Relaxed surfaces of CuSCaSrScO3 (P4/nmm)

Miller indices refer to the conventional cell with roughly a = 4.0 Å, c = 14.6 Å. A slab's termination, or an adsorbate's site, needn't be the most stable one. Unless it was free, the lattice is the bulk crystal's, which may come from another functional.

A (102) slab (6 Ca, 6 Cu, 18 O, 6 S, 6 Sc and 6 Sr atoms), relaxed in r2SCAN:
48
Lattice="3.9949 0 0 0 16.9568 0 0 0 27.4232" pbc="T T F"
O 2.996 2.884 7.664
Sc 0.999 3.341 7.999
Ca 2.996 0.821 8.991
O 0.999 4.863 9.203
O 0.999 1.959 9.405
Cu 2.996 14.528 9.937
S 0.999 15.689 9.902
Sr 0.999 7.123 10.076
Sr 2.996 3.945 10.545
O 2.996 8.804 10.521
S 2.996 12.339 10.549
O 2.996 1.178 11.272
Ca 0.999 10.32 11.279
Cu 0.999 13.527 11.283
Sc 0.999 1.414 11.44
O 2.996 6.063 11.653
O 0.999 3.212 12.349
Sc 2.996 7.964 12.389
O 0.999 8.207 12.506
Ca 2.996 15.969 12.513
Cu 2.996 12.703 12.877
O 0.999 0.251 13.071
Sr 0.999 5.416 13.429
S 0.999 13.976 13.632
S 2.996 10.526 13.791
Sr 2.996 2.129 13.995
O 2.996 7.294 14.352
Cu 0.999 11.799 14.546
Ca 0.999 8.533 14.91
O 2.996 16.295 14.917
Sc 0.999 16.538 15.034
O 2.996 4.333 15.074
O 0.999 1.482 15.77
Sc 2.996 6.131 15.983
Cu 2.996 10.975 16.14
Ca 2.996 14.182 16.144
O 0.999 6.367 16.151
Sr 0.999 3.6 16.879
S 0.999 12.162 16.874
O 0.999 15.697 16.902
Sr 2.996 0.422 17.347
S 2.996 8.813 17.522
Cu 0.999 9.974 17.486
O 2.996 5.586 18.019
O 2.996 2.682 18.22
Ca 0.999 6.724 18.432
Sc 2.996 4.204 19.424
O 0.999 4.661 19.759

A (001) slab (4 Ca, 4 Cu, 12 O, 4 S, 4 Sc and 4 Sr atoms), relaxed in r2SCAN:
32
Lattice="5.6496 0 0 0 5.6496 0 0 0 28.2029" pbc="T T F"
O 1.568 0.177 7.656
O 4.094 2.688 7.655
Sr 4.135 0.124 7.875
Sr 1.483 2.771 7.902
Sc 1.398 0.022 9.612
Sc 4.238 2.862 9.611
O 5.361 4.548 9.775
O 0.217 1.678 9.93
O 2.578 4.04 9.918
O 3.005 1.255 10.028
Ca 4.252 0.021 11.396
Ca 1.508 2.754 11.422
S 4.273 2.852 12.723
S 1.415 5.641 12.719
Cu 0.024 1.408 14.08
Cu 2.866 1.422 14.081
Cu 0.041 4.238 14.075
Cu 2.848 4.252 14.076
S 4.239 0.019 15.438
S 1.448 2.808 15.434
Ca 4.333 2.906 16.735
Ca 1.427 5.639 16.76
O 0.18 4.405 18.128
O 5.403 1.62 18.238
O 3.042 3.982 18.227
O 2.536 1.112 18.381
Sc 1.413 2.798 18.546
Sc 4.223 5.638 18.545
Sr 4.307 2.889 20.254
Sr 1.31 5.536 20.282
O 1.269 2.972 20.501
O 4.393 5.483 20.5

A (100) slab (6 Ca, 6 Cu, 18 O, 6 S, 6 Sc and 6 Sr atoms), relaxed in r2SCAN:
48
Lattice="3.9949 0 0 0 14.9565 0 0 0 25.3872" pbc="T T F"
O 2.996 10.599 7.443
Sc 0.999 10.159 7.531
S 0.999 14.224 7.557
O 2.996 3.925 7.758
Sr 0.999 5.934 8.024
O 0.999 8.29 8.044
Ca 0.999 2.526 8.062
Cu 2.996 14.939 8.255
Ca 2.996 12.07 9.275
O 0.999 10.852 9.405
Sr 2.996 8.654 9.624
O 2.996 6.266 9.693
Sc 2.996 4.257 9.821
Cu 0.999 14.525 9.782
O 0.999 4.077 9.85
S 2.996 1.52 9.974
O 2.996 10.873 11.44
Sc 0.999 10.548 11.488
O 0.999 8.53 11.613
Cu 2.996 14.88 11.644
S 0.999 13.565 11.749
Sr 0.999 6.098 11.816
Ca 0.999 2.711 11.902
O 2.996 4.165 11.879
O 0.999 10.792 13.509
Ca 2.996 12.245 13.485
S 2.996 1.392 13.639
Sr 2.996 8.858 13.571
Cu 0.999 0.077 13.744
O 2.996 6.426 13.775
O 0.999 4.084 13.947
Sc 2.996 4.408 13.899
S 0.999 13.436 15.413
O 2.996 10.879 15.537
Cu 2.996 0.431 15.605
Sc 0.999 10.699 15.566
O 0.999 8.69 15.695
Sr 0.999 6.302 15.763
O 2.996 4.104 15.982
Ca 0.999 2.887 16.112
Cu 0.999 0.017 17.132
O 2.996 6.667 17.343
Ca 2.996 12.43 17.325
Sr 2.996 9.022 17.364
O 0.999 11.031 17.629
S 2.996 0.732 17.831
O 0.999 4.357 17.945
Sc 2.996 4.798 17.857
